Relaxed surfaces of AlMnCo2Fe4 (Pmma)

Miller indices refer to the conventional cell with roughly a = 4.0 Å, b = 4.0 Å, c = 11.6 Å. A slab's termination, or an adsorbate's site, needn't be the most stable one. Unless it was free, the lattice is the bulk crystal's, which may come from another functional.

A (001) slab with H added as an adsorbate (8 Al, 16 Co, 32 Fe, 1 H and 8 Mn atoms, net moment 0.4 μB), relaxed in r2SCAN with the first 52 atoms held:
65
Lattice="4.043 4.0521 0 -4.043 4.0521 0 0 0 35.9477" pbc="T T F"
Mn -2.021 3.039 5.89
Mn 2.021 3.039 5.89
Al 0 1.013 6
Al 0 5.065 6
Co 0 3.039 7.355
Co -2.021 5.065 7.359
Co 2.021 5.065 7.359
Co 0 7.091 7.355
Fe 0 1.013 8.734
Fe -2.021 3.039 8.728
Fe 2.021 3.039 8.728
Fe 0 5.065 8.734
Fe 0 3.039 10.198
Fe -2.021 5.065 10.197
Fe 2.021 5.065 10.197
Fe 0 7.091 10.198
Fe 0 1.013 11.598
Fe -2.021 3.039 11.595
Fe 2.021 3.039 11.595
Fe 0 5.065 11.598
Fe 0 3.039 13.063
Fe -2.021 5.065 13.057
Fe 2.021 5.065 13.057
Fe 0 7.091 13.063
Co 0 1.013 14.433
Co -2.021 3.039 14.428
Co 2.021 3.039 14.428
Co 0 5.065 14.433
Al 0 3.039 15.803
Al 0 7.091 15.803
Mn -2.021 5.065 15.916
Mn 2.021 5.065 15.916
Mn -2.021 3.039 17.531
Mn 2.021 3.039 17.531
Al 0 1.013 17.644
Al 0 5.065 17.644
Co 0 3.039 19.015
Co -2.021 5.065 19.019
Co 2.021 5.065 19.019
Co 0 7.091 19.015
Fe 0 1.013 20.384
Fe -2.021 3.039 20.39
Fe 2.021 3.039 20.39
Fe 0 5.065 20.384
Fe 0 3.039 21.849
Fe 0 7.091 21.849
Fe -2.021 5.065 21.852
Fe 2.021 5.065 21.852
Fe 0 1.013 23.25
Fe 0 5.065 23.25
Fe -2.021 3.039 23.25
Fe 2.021 3.039 23.25
Fe 0 3.029 24.708
Fe -2.03 5.065 24.712
Fe 2.029 5.065 24.712
Fe 0 7.102 24.708
Co -2.023 3.041 26.096
Co 2.02 3.038 26.096
Co -0.001 5.065 26.06
Co -0.002 1.013 26.165
Al -0.001 3.114 27.421
Al -0.001 7.017 27.421
Mn -1.98 5.065 27.569
Mn 1.982 5.065 27.568
H -0.034 1.013 27.853

A (001) slab with N added as an adsorbate (8 Al, 16 Co, 32 Fe, 8 Mn and 1 N atoms, net moment 0.4 μB), relaxed in r2SCAN with the first 52 atoms held:
65
Lattice="4.043 4.0521 0 -4.043 4.0521 0 0 0 35.9477" pbc="T T F"
Mn -2.021 3.039 5.89
Mn 2.021 3.039 5.89
Al 0 1.013 6
Al 0 5.065 6
Co 0 3.039 7.355
Co -2.021 5.065 7.359
Co 2.021 5.065 7.359
Co 0 7.091 7.355
Fe 0 1.013 8.734
Fe -2.021 3.039 8.728
Fe 2.021 3.039 8.728
Fe 0 5.065 8.734
Fe 0 3.039 10.198
Fe -2.021 5.065 10.197
Fe 2.021 5.065 10.197
Fe 0 7.091 10.198
Fe 0 1.013 11.598
Fe -2.021 3.039 11.595
Fe 2.021 3.039 11.595
Fe 0 5.065 11.598
Fe 0 3.039 13.063
Fe -2.021 5.065 13.057
Fe 2.021 5.065 13.057
Fe 0 7.091 13.063
Co 0 1.013 14.433
Co -2.021 3.039 14.428
Co 2.021 3.039 14.428
Co 0 5.065 14.433
Al 0 3.039 15.803
Al 0 7.091 15.803
Mn -2.021 5.065 15.916
Mn 2.021 5.065 15.916
Mn -2.021 3.039 17.531
Mn 2.021 3.039 17.531
Al 0 1.013 17.644
Al 0 5.065 17.644
Co 0 3.039 19.015
Co -2.021 5.065 19.019
Co 2.021 5.065 19.019
Co 0 7.091 19.015
Fe 0 1.013 20.384
Fe -2.021 3.039 20.39
Fe 2.021 3.039 20.39
Fe 0 5.065 20.384
Fe 0 3.039 21.849
Fe 0 7.091 21.849
Fe -2.021 5.065 21.852
Fe 2.021 5.065 21.852
Fe 0 1.013 23.25
Fe 0 5.065 23.25
Fe -2.021 3.039 23.25
Fe 2.021 3.039 23.25
Fe 0.031 3.039 24.726
Fe 2.021 5.038 24.724
Fe -2.022 5.092 24.724
Fe -0.031 7.091 24.727
Co -2.021 3.039 25.952
Co 0 1.013 26.083
Co 0 5.065 26.083
Co 2.021 3.039 26.169
Al -0.106 3.039 27.512
Al 0.108 7.091 27.512
Mn -2.022 5.031 27.603
Mn 2.021 5.099 27.603
N -2.019 3.039 28.036

A (001) slab (8 Al, 16 Co, 32 Fe and 8 Mn atoms), relaxed in r2SCAN with the first 52 atoms held:
64
Lattice="4.043 4.0521 0 -4.043 4.0521 0 0 0 35.9477" pbc="T T F"
Mn -2.021 3.039 5.89
Mn 2.021 3.039 5.89
Al 0 1.013 6
Al 0 5.065 6
Co 0 3.039 7.355
Co -2.021 5.065 7.359
Co 2.021 5.065 7.359
Co 0 7.091 7.355
Fe 0 1.013 8.734
Fe -2.021 3.039 8.728
Fe 2.021 3.039 8.728
Fe 0 5.065 8.734
Fe 0 3.039 10.198
Fe -2.021 5.065 10.197
Fe 2.021 5.065 10.197
Fe 0 7.091 10.198
Fe 0 1.013 11.598
Fe -2.021 3.039 11.595
Fe 2.021 3.039 11.595
Fe 0 5.065 11.598
Fe 0 3.039 13.063
Fe -2.021 5.065 13.057
Fe 2.021 5.065 13.057
Fe 0 7.091 13.063
Co 0 1.013 14.433
Co -2.021 3.039 14.428
Co 2.021 3.039 14.428
Co 0 5.065 14.433
Al 0 3.039 15.803
Al 0 7.091 15.803
Mn -2.021 5.065 15.916
Mn 2.021 5.065 15.916
Mn -2.021 3.039 17.531
Mn 2.021 3.039 17.531
Al 0 1.013 17.644
Al 0 5.065 17.644
Co 0 3.039 19.015
Co -2.021 5.065 19.019
Co 2.021 5.065 19.019
Co 0 7.091 19.015
Fe 0 1.013 20.384
Fe -2.021 3.039 20.39
Fe 2.021 3.039 20.39
Fe 0 5.065 20.384
Fe 0 3.039 21.849
Fe 0 7.091 21.849
Fe -2.021 5.065 21.852
Fe 2.021 5.065 21.852
Fe 0 1.013 23.25
Fe 0 5.065 23.25
Fe -2.021 3.039 23.25
Fe 2.021 3.039 23.25
Fe 0 3.039 24.713
Fe -2.021 5.065 24.719
Fe 2.022 5.065 24.719
Fe 0 7.091 24.713
Co 0 1.013 26.092
Co -2.021 3.039 26.086
Co 2.022 3.039 26.088
Co 0 5.065 26.092
Al 0 3.039 27.447
Al 0 7.091 27.447
Mn -2.021 5.065 27.556
Mn 2.022 5.065 27.556
